Relaxed structures from a DFT study of an adatom of Hf on free-standing monolayer 2H-MoS2

They can include metastable forms and reference structures, such as a clean host or a free molecule. Learned potentials proposed many of the starting structures, and made any amorphous part.

A slab (HfMo36S72, charge -1, net moment 3 μB), relaxed in r2SCAN+rVV10:
109
Lattice="19.0338 0 0 -9.5169 16.4837 0 0 0 19" pbc="T T F"
S 4.758 4.574 7.244
S 7.939 4.571 7.237
S 6.346 7.327 7.233
S 9.529 7.326 7.24
S 3.166 1.821 7.297
S 6.346 1.817 7.257
S 9.529 1.818 7.263
S 12.715 1.819 7.318
S 1.577 4.579 7.294
S 11.12 4.57 7.261
S 14.297 4.564 7.318
S -3.163 7.302 7.303
S -0.011 7.303 7.293
S 3.164 7.331 7.25
S 12.707 7.324 7.268
S -4.755 10.076 7.28
S -1.589 10.067 7.283
S 1.58 10.076 7.269
S 4.753 10.082 7.253
S 7.936 10.08 7.252
S 11.115 10.081 7.266
S -6.366 12.843 7.304
S -3.183 12.824 7.286
S 0.003 12.824 7.281
S 3.187 12.84 7.297
S 6.347 12.836 7.306
S 9.52 12.834 7.311
S -4.79 15.571 7.298
S -1.588 15.561 7.275
S 1.611 15.57 7.301
S -0.003 1.836 7.41
S -1.586 4.504 7.397
S -8.017 15.61 7.407
S 4.818 15.598 7.398
S 7.927 15.589 7.447
S 15.899 1.804 7.468
Mo 7.935 2.744 8.803
Mo 11.094 2.746 8.832
Mo 4.779 2.753 8.818
Mo 3.19 5.509 8.814
Mo 6.352 5.495 8.788
Mo 9.519 5.493 8.797
Mo 12.685 5.502 8.834
Mo -4.754 8.246 8.838
Mo -1.584 8.243 8.849
Mo 1.587 8.244 8.823
Mo 4.761 8.241 8.796
Mo 7.934 8.235 8.792
Mo 11.107 8.24 8.809
Mo -6.34 10.991 8.838
Mo -3.172 10.99 8.837
Mo -0.001 10.989 8.831
Mo 3.17 10.985 8.825
Mo 6.341 10.97 8.82
Mo 9.522 10.97 8.829
Mo -1.588 13.735 8.835
Mo 1.583 13.733 8.848
Mo -3.174 16.48 8.83
Mo -0.003 16.478 8.833
Mo 3.177 0.016 8.881
Mo 12.679 0.001 8.893
Mo 1.644 2.783 8.869
Mo 14.234 2.774 8.902
Mo 0.017 5.498 8.878
Mo 15.852 5.5 8.892
Mo -4.762 13.738 8.853
Mo 4.76 13.721 8.887
Mo 7.934 13.671 8.888
Mo 11.092 13.718 8.89
Mo 18.949 0.084 8.996
Mo -1.536 2.695 9.01
Mo 6.375 16.469 9.029
S 7.932 4.583 10.349
S 6.351 7.321 10.345
S 6.363 1.839 10.371
S 9.5 1.835 10.376
S 12.625 1.844 10.434
S 3.243 1.855 10.417
S 1.646 4.633 10.415
S 4.786 4.594 10.361
S 11.082 4.589 10.374
S 14.234 4.628 10.436
S 0.014 7.347 10.405
S 3.191 7.338 10.365
S 9.513 7.32 10.352
S 12.678 7.337 10.381
S -3.174 7.353 10.417
S 7.929 10.04 10.368
S -4.757 10.075 10.394
S -1.583 10.081 10.395
S 1.588 10.07 10.381
S 4.756 10.051 10.368
S 11.107 10.053 10.379
S 6.326 12.742 10.424
S 9.534 12.747 10.431
S -6.332 12.807 10.418
S -3.168 12.819 10.397
S -0.007 12.814 10.394
S 3.155 12.794 10.408
S -7.932 15.572 10.449
S -4.744 15.569 10.411
S -1.59 15.567 10.388
S 1.556 15.557 10.414
S -1.576 4.618 10.465
S 4.707 15.532 10.48
S 15.671 1.923 10.73
S 0.212 1.99 10.719
S 7.87 15.3 10.755
Hf 17.485 0.899 11.767

A slab (HfMo36S72, charge -1, net moment 1 μB), relaxed in HSE06:
109
Lattice="18.902 0 0 -9.451 16.3696 0 0 0 19" pbc="T T F"
S 9.43 1.824 7.338
S 12.569 1.837 7.324
S 11.012 4.563 7.338
S 12.602 7.296 7.345
S -1.592 15.449 7.345
S 3.112 1.824 7.442
S 6.271 1.825 7.367
S 4.702 4.553 7.403
S 7.851 4.562 7.356
S 14.189 4.56 7.367
S -3.134 7.267 7.384
S 0.009 7.262 7.421
S 3.148 7.277 7.424
S 6.284 7.294 7.403
S 9.431 7.298 7.368
S -4.723 10.009 7.369
S -1.563 9.996 7.385
S 1.591 10.003 7.42
S 7.853 10.034 7.443
S 11.017 10.023 7.387
S -6.324 12.745 7.412
S -3.154 12.727 7.368
S 0.015 12.721 7.384
S 1.569 15.442 7.366
S -4.746 15.459 7.386
S 15.791 1.861 7.46
S -1.555 4.518 7.46
S 1.562 4.52 7.457
S 4.743 10.029 7.458
S 3.185 12.729 7.459
S 9.408 12.773 7.531
S 4.71 15.408 7.462
S -7.933 15.476 7.529
S -0.019 1.755 7.576
S 6.346 12.78 7.577
S 7.814 15.495 7.772
Mo 9.423 0.002 8.885
Mo 12.564 0.067 8.889
Mo 4.725 2.732 8.948
Mo 7.864 2.735 8.895
Mo 11.004 2.741 8.889
Mo 14.1 2.722 8.887
Mo 6.295 5.46 8.932
Mo 9.44 5.463 8.895
Mo 12.586 5.48 8.885
Mo -4.725 8.187 8.911
Mo -1.577 8.189 8.944
Mo 7.872 8.183 8.95
Mo 11.03 8.183 8.91
Mo -6.288 10.906 8.934
Mo -3.146 10.91 8.919
Mo -0.005 10.912 8.944
Mo -4.713 13.634 8.933
Mo -1.577 13.64 8.91
Mo 1.566 13.636 8.95
Mo -3.147 16.367 8.909
Mo 3.185 -0.001 8.983
Mo 1.581 2.728 9.041
Mo -3.15 5.467 8.95
Mo 0.002 5.467 8.995
Mo 3.149 5.46 8.973
Mo 1.573 8.186 8.968
Mo 4.722 8.184 8.974
Mo 3.141 10.907 8.995
Mo 6.304 10.908 9.043
Mo 9.47 10.884 8.984
Mo -7.84 13.621 9.034
Mo 15.535 0.13 9.056
Mo -1.556 2.764 9.072
Mo 4.703 13.606 9.071
Mo 7.917 13.593 9.198
Mo -9.388 16.357 9.196
S 9.437 1.823 10.431
S 11.016 4.558 10.431
S 14.122 4.55 10.438
S 1.542 15.503 10.44
S 3.201 1.82 10.538
S 6.321 1.815 10.461
S 12.542 1.851 10.488
S 4.743 4.548 10.497
S 7.884 4.542 10.453
S -3.169 7.29 10.482
S -0.011 7.301 10.517
S 3.147 7.277 10.519
S 6.308 7.26 10.498
S 9.464 7.259 10.462
S 12.601 7.271 10.451
S -4.712 9.992 10.467
S -1.587 10.01 10.485
S 1.547 10.001 10.517
S 7.9 9.959 10.54
S 11.066 9.96 10.489
S -6.234 12.694 10.516
S -3.133 12.726 10.467
S -0.023 12.741 10.481
S -4.668 15.448 10.488
S -1.572 15.463 10.45
S 0.028 1.866 10.647
S -1.589 4.622 10.555
S 1.589 4.576 10.55
S 4.706 9.977 10.55
S 9.563 12.597 10.602
S 3.078 12.707 10.555
S 6.273 12.684 10.648
S -7.702 15.431 10.6
S 15.726 1.994 10.716
S 4.555 15.398 10.706
S 8.508 15.1 11.166
Hf 6.564 16.214 11.676

A slab (HfMo36S72, charge -1, net moment 5 μB), relaxed in HSE06:
109
Lattice="18.902 0 0 -9.451 16.3696 0 0 0 19" pbc="T T F"
S 9.451 1.817 7.15
S 7.874 4.546 7.148
S 11.028 4.546 7.148
S 6.299 7.276 7.15
S 9.451 7.277 7.148
S 12.603 7.276 7.15
S 0 1.819 7.197
S 3.151 1.819 7.167
S 6.297 1.817 7.155
S 12.606 1.817 7.156
S 15.751 1.819 7.167
S -1.574 4.547 7.162
S 1.574 4.547 7.162
S 4.722 4.544 7.156
S 14.18 4.544 7.156
S -3.148 7.277 7.152
S 0 7.272 7.157
S 3.148 7.277 7.152
S -4.723 10.005 7.152
S -1.574 10.004 7.152
S 1.574 10.004 7.152
S 4.723 10.005 7.152
S 7.876 10.008 7.156
S 11.026 10.008 7.155
S -6.3 12.733 7.162
S -3.154 12.734 7.157
S 0 12.731 7.152
S 3.154 12.734 7.157
S 6.301 12.734 7.162
S 9.451 12.731 7.167
S -7.875 15.46 7.198
S -4.727 15.459 7.162
S -1.575 15.457 7.152
S 1.575 15.457 7.152
S 4.727 15.459 7.162
S 7.876 15.46 7.198
Mo 0.001 0.001 8.702
Mo 3.171 0.013 8.719
Mo 15.731 0.013 8.719
Mo 1.597 2.74 8.719
Mo 4.73 2.731 8.71
Mo 7.877 2.728 8.697
Mo 11.025 2.728 8.697
Mo 14.173 2.731 8.71
Mo 17.305 2.74 8.719
Mo -3.151 5.464 8.703
Mo 0 5.459 8.712
Mo 3.151 5.464 8.703
Mo 6.301 5.458 8.697
Mo 9.451 5.456 8.694
Mo 12.601 5.458 8.697
Mo -4.723 8.186 8.698
Mo -1.574 8.188 8.701
Mo 1.575 8.188 8.701
Mo 4.724 8.186 8.698
Mo 7.875 8.184 8.697
Mo 11.027 8.184 8.697
Mo -6.294 10.908 8.703
Mo -3.147 10.912 8.701
Mo 0 10.913 8.7
Mo 3.148 10.912 8.701
Mo 6.295 10.908 8.703
Mo 9.451 10.908 8.71
Mo -4.723 13.64 8.712
Mo -1.573 13.639 8.701
Mo 1.573 13.639 8.701
Mo 4.724 13.64 8.712
Mo 7.877 13.617 8.719
Mo 11.026 13.617 8.719
Mo -3.143 16.366 8.703
Mo 0 16.367 8.698
Mo 3.143 16.366 8.703
S 6.309 1.819 10.25
S 9.451 1.818 10.244
S 12.593 1.819 10.25
S 7.877 4.548 10.242
S 11.025 4.548 10.242
S 4.73 4.554 10.249
S 14.172 4.554 10.25
S -3.151 7.282 10.249
S 3.151 7.282 10.249
S 6.301 7.275 10.244
S 9.451 7.274 10.242
S 12.602 7.275 10.244
S -4.72 10 10.249
S -1.573 10.005 10.249
S 1.574 10.005 10.249
S 4.72 10 10.249
S 7.872 9.996 10.25
S 11.03 9.996 10.25
S 0 12.73 10.249
S -1.569 15.457 10.249
S 1.57 15.457 10.249
S 3.164 1.827 10.273
S 15.737 1.827 10.273
S -1.585 4.565 10.261
S 1.585 4.565 10.261
S 0 7.281 10.251
S -6.29 12.714 10.261
S -3.145 12.729 10.251
S 3.145 12.729 10.251
S 6.29 12.715 10.261
S 9.451 12.715 10.273
S -4.705 15.46 10.261
S 4.705 15.46 10.261
S 0 1.901 10.403
S -7.805 15.419 10.403
S 7.806 15.42 10.403
Hf 0.001 0 11.852

A slab (HfMo36S72, charge -1, net moment 3 μB), relaxed in HSE06:
109
Lattice="18.902 0 0 -9.451 16.3696 0 0 0 19" pbc="T T F"
S 4.722 4.542 7.239
S 7.883 4.539 7.23
S 3.14 7.282 7.245
S 6.301 7.278 7.226
S 9.463 7.276 7.233
S 4.719 10.015 7.248
S 7.88 10.012 7.247
S 3.141 1.807 7.295
S 6.3 1.805 7.252
S 9.462 1.805 7.258
S 12.626 1.804 7.316
S 1.562 4.55 7.292
S 11.043 4.538 7.256
S 14.201 4.535 7.315
S -3.141 7.253 7.3
S -0.012 7.255 7.291
S 12.619 7.274 7.262
S -4.723 10.008 7.275
S -1.578 9.999 7.279
S 1.569 10.01 7.265
S 11.037 10.013 7.261
S -3.161 12.737 7.282
S 0.004 12.737 7.278
S 9.454 12.747 7.31
S -6.323 12.755 7.3
S 3.167 12.754 7.296
S 6.302 12.751 7.307
S -4.758 15.463 7.293
S -1.577 15.455 7.271
S 1.601 15.463 7.299
S -0.013 1.826 7.418
S -1.576 4.474 7.402
S -7.969 15.506 7.412
S 4.79 15.495 7.408
S 15.793 1.79 7.475
S 7.87 15.485 7.455
Mo 4.744 2.734 8.805
Mo 7.879 2.726 8.789
Mo 11.016 2.729 8.819
Mo 3.167 5.473 8.801
Mo 6.307 5.458 8.773
Mo 9.452 5.456 8.781
Mo 12.596 5.466 8.821
Mo -4.722 8.19 8.825
Mo -1.574 8.189 8.838
Mo 1.576 8.19 8.811
Mo 4.727 8.186 8.782
Mo 7.878 8.179 8.777
Mo 11.03 8.183 8.794
Mo -6.297 10.916 8.825
Mo -3.151 10.916 8.825
Mo -0.002 10.915 8.82
Mo 3.148 10.911 8.814
Mo 6.297 10.894 8.808
Mo 9.455 10.894 8.816
Mo -4.73 13.644 8.84
Mo -1.578 13.641 8.823
Mo 1.572 13.639 8.838
Mo -3.153 16.367 8.817
Mo -0.004 16.365 8.821
Mo 3.156 0.014 8.87
Mo 12.588 0.001 8.886
Mo 1.631 2.765 8.859
Mo 14.133 2.757 8.89
Mo 0.016 5.466 8.871
Mo 15.743 5.467 8.884
Mo 4.726 13.626 8.881
Mo 7.881 13.576 8.881
Mo 11.015 13.621 8.881
Mo 18.817 0.086 8.997
Mo -1.531 2.689 9.017
Mo 6.334 16.357 9.035
S 6.317 1.828 10.349
S 4.752 4.563 10.338
S 7.876 4.553 10.325
S 3.169 7.289 10.344
S 6.306 7.271 10.321
S 9.446 7.27 10.328
S 4.723 9.981 10.347
S 7.874 9.97 10.346
S 3.22 1.842 10.396
S 9.432 1.825 10.355
S 12.534 1.835 10.414
S 1.637 4.603 10.395
S 11.003 4.56 10.351
S 14.131 4.599 10.416
S -3.155 7.307 10.398
S 0.015 7.303 10.387
S 12.588 7.288 10.358
S -4.725 10.007 10.372
S -1.574 10.013 10.374
S 1.577 10.002 10.361
S 11.03 9.982 10.357
S 6.284 12.65 10.405
S -6.287 12.717 10.399
S -3.147 12.732 10.375
S -0.009 12.727 10.374
S 3.131 12.704 10.391
S 9.469 12.655 10.413
S 1.541 15.45 10.397
S -7.871 15.463 10.432
S -4.709 15.461 10.391
S -1.581 15.461 10.367
S -1.565 4.603 10.455
S 4.668 15.422 10.467
S 15.562 1.923 10.724
S 0.208 1.983 10.713
S 7.807 15.171 10.761
Hf 17.359 0.883 11.774

A slab (HfMo36S72, charge -1, net moment 1 μB), relaxed in HSE06:
109
Lattice="18.902 0 0 -9.451 16.3696 0 0 0 19" pbc="T T F"
S 0.007 1.884 6.634
S 15.744 1.883 6.634
S -7.807 15.435 6.61
S 4.656 15.435 6.61
S 7.875 15.478 6.594
S 3.158 1.844 6.695
S 6.304 1.837 6.712
S 9.447 1.837 6.712
S 12.593 1.844 6.695
S -1.576 4.571 6.695
S 1.587 4.56 6.711
S 4.73 4.57 6.718
S 7.875 4.571 6.722
S 11.021 4.57 6.718
S 14.164 4.56 6.711
S -3.153 7.285 6.713
S 0.002 7.285 6.713
S 3.155 7.292 6.719
S 6.303 7.299 6.721
S 9.448 7.299 6.721
S 12.596 7.292 6.72
S -4.722 10.006 6.708
S -1.576 10.006 6.71
S 1.571 10.006 6.708
S 4.73 10.022 6.707
S 7.875 10.029 6.708
S 11.021 10.022 6.707
S -6.281 12.726 6.682
S -3.143 12.734 6.701
S -0.008 12.734 6.701
S 3.129 12.726 6.682
S 6.304 12.753 6.661
S 9.447 12.753 6.661
S -4.705 15.469 6.69
S -1.576 15.471 6.706
S 1.553 15.469 6.69
Mo 0.05 0.001 8.08
Mo 15.701 0.001 8.081
Mo 3.155 0.007 8.216
Mo 12.596 0.007 8.216
Mo -1.576 2.732 8.205
Mo 1.578 2.728 8.24
Mo 14.173 2.728 8.24
Mo -6.297 10.925 8.247
Mo 3.146 10.926 8.247
Mo 6.305 10.956 8.24
Mo 9.446 10.956 8.24
Mo -4.72 13.649 8.238
Mo 1.569 13.649 8.238
Mo -7.868 13.657 8.202
Mo 4.717 13.657 8.202
Mo 7.876 13.719 8.185
Mo 6.302 0.011 8.252
Mo 9.449 0.011 8.252
Mo 4.727 2.743 8.256
Mo 7.875 2.746 8.262
Mo 11.024 2.743 8.256
Mo -3.152 5.461 8.254
Mo 0.001 5.461 8.254
Mo 3.152 5.472 8.266
Mo 6.301 5.479 8.269
Mo 9.45 5.479 8.269
Mo 12.598 5.471 8.266
Mo -4.725 8.195 8.263
Mo -1.576 8.19 8.26
Mo 1.574 8.195 8.262
Mo 4.728 8.21 8.264
Mo 7.875 8.216 8.265
Mo 11.023 8.21 8.265
Mo -3.149 10.92 8.255
Mo -0.002 10.92 8.255
Mo -1.576 13.649 8.251
S -7.935 15.463 9.735
S 4.783 15.464 9.735
S -0.035 1.754 9.77
S 3.148 1.811 9.783
S 6.298 1.828 9.804
S 9.452 1.828 9.804
S 12.602 1.811 9.783
S 15.786 1.754 9.771
S -1.575 4.53 9.781
S 1.573 4.542 9.798
S 14.178 4.542 9.798
S 4.725 4.559 9.812
S 7.875 4.565 9.814
S 11.026 4.559 9.812
S -3.15 7.277 9.807
S -0.001 7.277 9.807
S 3.153 7.295 9.811
S 6.302 7.306 9.814
S 9.448 7.306 9.814
S 12.598 7.295 9.812
S -4.728 10.019 9.803
S -1.576 10.012 9.804
S 1.577 10.019 9.803
S 4.735 10.048 9.798
S 11.016 10.047 9.799
S 7.875 10.058 9.797
S -3.154 12.743 9.797
S 0.003 12.743 9.797
S -6.312 12.754 9.775
S 3.16 12.754 9.775
S 6.326 12.832 9.762
S 9.425 12.832 9.762
S -4.74 15.468 9.785
S -1.576 15.468 9.8
S 1.589 15.468 9.785
Hf 7.877 16.071 10.406
S 7.878 15.066 12.406

A slab (HfMo36S72, charge -2, net moment 2 μB), relaxed in r2SCAN+rVV10:
109
Lattice="19.0338 0 0 -9.5169 16.4837 0 0 0 19" pbc="T T F"
S 7.932 4.572 7.239
S 6.34 7.329 7.238
S 9.523 7.329 7.24
S 3.156 1.821 7.306
S 6.341 1.817 7.261
S 9.524 1.818 7.262
S 12.711 1.825 7.314
S 1.569 4.566 7.307
S 4.749 4.572 7.252
S 11.113 4.572 7.256
S 14.291 4.564 7.314
S -3.162 7.3 7.298
S -0.012 7.3 7.294
S 3.158 7.328 7.26
S 12.705 7.326 7.264
S -4.752 10.075 7.276
S -1.586 10.066 7.283
S 1.581 10.076 7.273
S 4.751 10.085 7.26
S 7.931 10.084 7.253
S 11.113 10.084 7.262
S -6.36 12.842 7.296
S -3.177 12.823 7.283
S 0.007 12.824 7.282
S 3.189 12.843 7.294
S 6.35 12.842 7.31
S 9.516 12.838 7.308
S -4.785 15.569 7.295
S -1.585 15.561 7.275
S 1.614 15.572 7.297
S -0.008 1.827 7.407
S 15.875 1.824 7.424
S -1.589 4.486 7.4
S -8.011 15.613 7.398
S 4.836 15.615 7.399
S 7.931 15.577 7.411
Mo 4.772 2.75 8.824
Mo 7.932 2.745 8.804
Mo 11.089 2.751 8.828
Mo 3.182 5.504 8.823
Mo 6.347 5.496 8.793
Mo 9.514 5.496 8.795
Mo 12.679 5.504 8.829
Mo -4.753 8.245 8.833
Mo -1.585 8.241 8.848
Mo 1.581 8.244 8.829
Mo 4.757 8.243 8.802
Mo 7.931 8.238 8.794
Mo 11.106 8.242 8.805
Mo -6.338 10.992 8.832
Mo -3.17 10.989 8.834
Mo -0.001 10.99 8.833
Mo 3.168 10.991 8.83
Mo 6.342 10.975 8.825
Mo 9.521 10.975 8.826
Mo -4.757 13.736 8.848
Mo -1.585 13.734 8.834
Mo 1.587 13.736 8.848
Mo -3.172 16.476 8.83
Mo 0 16.477 8.832
Mo 3.184 0.012 8.879
Mo 12.678 0.012 8.884
Mo 1.635 2.77 8.888
Mo 14.23 2.776 8.9
Mo 0.014 5.497 8.879
Mo 15.843 5.497 8.885
Mo 4.763 13.723 8.88
Mo 7.939 13.682 8.893
Mo 11.097 13.718 8.88
Mo 15.958 0.045 8.986
Mo 18.933 0.06 8.983
Mo 17.459 2.635 8.987
S 7.93 4.584 10.35
S 6.349 7.323 10.349
S 3.241 1.844 10.424
S 6.361 1.835 10.373
S 9.499 1.835 10.375
S 12.62 1.846 10.429
S -1.584 4.58 10.441
S 1.632 4.628 10.422
S 4.781 4.591 10.367
S 11.078 4.592 10.372
S 14.228 4.632 10.431
S -3.176 7.346 10.413
S 0.006 7.344 10.41
S 3.185 7.337 10.371
S 9.511 7.323 10.35
S 12.677 7.339 10.375
S 7.93 10.046 10.369
S -4.757 10.074 10.389
S -1.585 10.079 10.394
S 1.586 10.073 10.386
S 4.755 10.056 10.372
S 11.108 10.056 10.374
S -6.33 12.807 10.411
S -3.166 12.817 10.394
S -0.004 12.817 10.394
S 3.159 12.806 10.41
S 6.324 12.756 10.423
S 9.541 12.753 10.428
S -7.931 15.568 10.437
S -4.74 15.563 10.411
S -1.586 15.566 10.388
S 1.566 15.561 10.413
S 4.756 15.565 10.442
S 0.22 1.962 10.776
S 15.625 1.966 10.798
S 7.926 15.31 10.775
Hf 17.442 0.917 11.762

A slab (HfMo36S72, charge -2, net moment 2 μB), relaxed in r2SCAN+rVV10:
109
Lattice="19.0338 0 0 -9.5169 16.4837 0 0 0 19" pbc="T T F"
S 3.147 1.836 7.44
S 6.33 1.835 7.374
S 9.524 1.827 7.357
S 12.722 1.812 7.403
S 15.927 1.926 7.45
S 4.746 4.581 7.403
S 7.925 4.582 7.368
S 11.111 4.574 7.357
S 14.29 4.62 7.371
S -3.156 7.333 7.384
S 0.013 7.317 7.417
S 3.177 7.323 7.421
S 6.336 7.335 7.403
S 9.506 7.336 7.374
S 12.69 7.35 7.355
S -4.763 10.086 7.369
S -1.578 10.069 7.382
S 1.601 10.067 7.417
S 7.914 10.092 7.439
S 11.088 10.098 7.387
S -6.378 12.84 7.415
S -3.185 12.819 7.369
S 0.003 12.803 7.384
S 1.559 15.535 7.372
S -4.788 15.569 7.388
S -1.607 15.556 7.355
S -1.553 4.57 7.457
S 1.583 4.558 7.452
S 4.775 10.086 7.452
S 3.197 12.797 7.457
S 9.464 12.869 7.524
S 4.71 15.464 7.451
S -8.001 15.589 7.525
S -0.009 1.779 7.568
S 6.386 12.853 7.568
S 7.79 15.649 7.825
Mo 7.938 2.742 8.913
Mo 11.104 2.747 8.916
Mo 6.349 5.492 8.941
Mo 9.524 5.491 8.912
Mo 12.682 5.527 8.909
Mo 11.107 8.249 8.92
Mo -4.758 8.255 8.92
Mo -1.584 8.253 8.948
Mo -6.34 10.987 8.941
Mo -3.173 10.99 8.925
Mo -0.008 10.982 8.949
Mo -4.754 13.734 8.941
Mo -1.598 13.729 8.92
Mo -3.177 16.477 8.921
Mo -0.032 16.474 8.91
Mo 3.198 0 8.99
Mo 15.48 0.222 9.018
Mo 1.607 2.756 9.041
Mo 4.766 2.75 8.956
Mo 14.308 2.836 8.956
Mo -3.171 5.526 8.961
Mo 0.013 5.513 9
Mo 3.179 5.496 8.978
Mo 1.587 8.241 8.971
Mo 4.76 8.235 8.978
Mo 7.932 8.233 8.956
Mo 3.163 10.969 9
Mo 6.347 10.966 9.04
Mo 9.53 10.966 8.99
Mo -7.913 13.725 9.039
Mo 1.56 13.72 8.961
Mo 3.113 16.411 8.957
Mo -1.549 2.807 9.073
Mo 4.726 13.673 9.073
Mo 7.959 13.696 9.189
Mo -9.469 16.478 9.189
S 3.227 1.835 10.549
S 6.37 1.825 10.479
S 9.52 1.828 10.461
S 12.681 1.837 10.476
S 4.783 4.577 10.511
S 7.95 4.567 10.471
S 11.107 4.578 10.461
S 14.239 4.657 10.499
S 3.176 7.324 10.53
S 6.358 7.305 10.511
S 9.535 7.307 10.479
S 12.687 7.342 10.471
S -3.184 7.36 10.497
S -0.006 7.357 10.528
S 7.955 10.023 10.549
S 11.135 10.041 10.503
S -4.751 10.071 10.482
S -1.6 10.082 10.496
S 1.557 10.063 10.529
S -6.293 12.791 10.527
S -3.167 12.815 10.482
S -0.035 12.813 10.498
S -4.715 15.556 10.504
S -1.601 15.561 10.472
S 1.502 15.56 10.5
S 1.61 4.61 10.561
S -1.585 4.675 10.572
S 4.743 10.036 10.561
S 9.609 12.698 10.613
S 3.091 12.771 10.572
S -7.78 15.548 10.613
S 0.044 1.881 10.654
S 15.839 2.077 10.706
S 6.324 12.757 10.654
S 4.537 15.464 10.707
S 8.488 15.245 11.149
Hf 6.548 16.368 11.645

A slab (HfMo36S72, charge -2, net moment 4 μB), relaxed in r2SCAN+rVV10:
109
Lattice="19.0338 0 0 -9.5169 16.4837 0 0 0 19" pbc="T T F"
S 4.75 4.571 7.249
S 7.935 4.569 7.236
S 6.342 7.325 7.229
S 9.526 7.324 7.233
S 4.747 10.079 7.25
S 7.933 10.077 7.243
S 3.159 1.821 7.306
S 6.342 1.819 7.262
S 9.526 1.818 7.265
S 12.714 1.82 7.317
S 1.569 4.571 7.304
S 11.12 4.57 7.259
S 14.297 4.566 7.317
S -3.162 7.305 7.301
S -0.012 7.304 7.296
S 3.159 7.326 7.251
S 12.707 7.324 7.261
S -4.755 10.079 7.274
S -1.588 10.068 7.281
S 1.58 10.078 7.268
S 11.116 10.081 7.255
S -6.364 12.846 7.297
S -3.181 12.828 7.284
S 0.003 12.827 7.282
S 3.187 12.842 7.295
S 6.341 12.83 7.295
S 9.52 12.832 7.298
S -4.79 15.575 7.3
S -1.587 15.563 7.278
S 1.613 15.573 7.302
S -0.023 1.827 7.441
S -1.585 4.511 7.401
S -8.014 15.622 7.407
S 4.825 15.607 7.401
S 7.925 15.57 7.417
S 15.901 1.817 7.466
Mo 7.933 2.746 8.802
Mo 11.094 2.748 8.83
Mo 4.773 2.751 8.823
Mo 3.183 5.506 8.816
Mo 6.35 5.495 8.786
Mo 9.516 5.494 8.791
Mo 12.685 5.505 8.828
Mo -4.755 8.247 8.83
Mo -1.585 8.247 8.846
Mo 1.586 8.244 8.822
Mo 4.759 8.24 8.791
Mo 7.932 8.234 8.783
Mo 11.105 8.24 8.798
Mo -6.343 10.994 8.827
Mo -3.172 10.993 8.832
Mo -0.003 10.991 8.829
Mo 3.169 10.988 8.821
Mo 6.339 10.968 8.812
Mo 9.522 10.97 8.815
Mo -4.762 13.739 8.848
Mo -1.588 13.735 8.833
Mo 1.584 13.735 8.847
Mo -3.174 16.481 8.832
Mo -0.002 16.479 8.833
Mo 3.182 0.019 8.885
Mo 12.679 0.008 8.89
Mo 1.641 2.776 8.881
Mo 14.229 2.775 8.899
Mo 0.013 5.503 8.886
Mo 15.852 5.505 8.892
Mo 4.767 13.715 8.879
Mo 7.928 13.664 8.871
Mo 11.09 13.721 8.879
Mo 18.919 0.04 8.998
Mo -1.56 2.723 9.028
Mo 6.418 16.48 9.012
S 7.931 4.585 10.344
S 6.351 7.323 10.338
S 9.511 7.322 10.341
S 6.363 1.84 10.371
S 9.499 1.838 10.373
S 12.624 1.845 10.431
S 3.241 1.853 10.423
S 1.642 4.632 10.418
S 4.783 4.596 10.36
S 11.081 4.594 10.367
S 14.229 4.632 10.429
S 3.19 7.337 10.362
S 12.675 7.34 10.37
S -3.179 7.36 10.41
S 0.012 7.356 10.405
S 7.931 10.04 10.355
S -4.762 10.078 10.382
S -1.585 10.083 10.389
S 1.589 10.074 10.377
S 4.755 10.051 10.36
S 11.106 10.055 10.365
S 6.328 12.74 10.413
S 9.531 12.746 10.414
S -6.337 12.807 10.405
S -3.169 12.819 10.391
S -0.007 12.816 10.39
S 3.16 12.797 10.401
S -7.932 15.568 10.444
S -4.742 15.565 10.411
S -1.588 15.567 10.386
S 1.561 15.559 10.412
S -1.582 4.64 10.475
S 4.73 15.542 10.461
S 15.687 1.955 10.726
S 7.906 15.307 10.709
S 0.191 2.008 10.753
Hf 17.469 0.886 11.771
